Relaxed crystal structures

Re8B8H (P-6m2), no spin, relaxed in r2SCAN:
{"group": "P-6m2", "cell": {"a": 5.83, "c": 5.832}, "sites": [["H", "1a", 0, 0, 0], ["Re", "3j", 0.1721, 0.8279, 0], ["Re", "1e", "2/3", "1/3", 0], ["Re", "3k", 0.1659, 0.8341, 0.5], ["Re", "1f", "2/3", "1/3", 0.5], ["B", "6n", 0.8312, 0.1688, 0.2509], ["B", "2h", "1/3", "2/3", 0.2545]]}

Ru8C8H (P-6m2), no spin, relaxed in r2SCAN:
{"group": "P-6m2", "cell": {"a": 5.889, "c": 5.327}, "sites": [["H", "1a", 0, 0, 0], ["Ru", "3j", 0.1707, 0.8293, 0], ["Ru", "1e", "2/3", "1/3", 0], ["Ru", "3k", 0.1663, 0.8337, 0.5], ["Ru", "1f", "2/3", "1/3", 0.5], ["C", "6n", 0.8312, 0.1688, 0.257], ["C", "2h", "1/3", "2/3", 0.2528]]}

RuC (P-6m2), no spin, relaxed in r2SCAN:
{"group": "P-6m2", "cell": {"a": 2.915, "c": 2.665}, "sites": [["Ru", "1a", 0, 0, 0], ["C", "1d", "1/3", "2/3", 0.5]]}

RuB (P63/mmc), relaxed in r2SCAN:
{"group": "P6_3/mmc", "cell": {"a": 3.386, "c": 4.061}, "sites": [["Ru", "2c", "1/3", "2/3", 0.25], ["B", "2a", 0, 0, 0]]}

Ru16B16H (P-6m2), no spin, relaxed in r2SCAN:
{"group": "P-6m2", "cell": {"a": 6.791, "c": 8.126}, "sites": [["H", "1a", 0, 0, 0], ["Ru", "3j", 0.8225, 0.1775, 0], ["Ru", "1c", "1/3", "2/3", 0], ["Ru", "3k", 0.8367, 0.1633, 0.5], ["Ru", "1d", "1/3", "2/3", 0.5], ["Ru", "2g", 0, 0, 0.2333], ["Ru", "6n", 0.4976, 0.5024, 0.252], ["B", "6n", 0.1685, 0.8315, 0.1242], ["B", "2i", "2/3", "1/3", 0.1572], ["B", "6n", 0.1667, 0.8333, 0.3755], ["B", "2i", "2/3", "1/3", 0.3854]]}
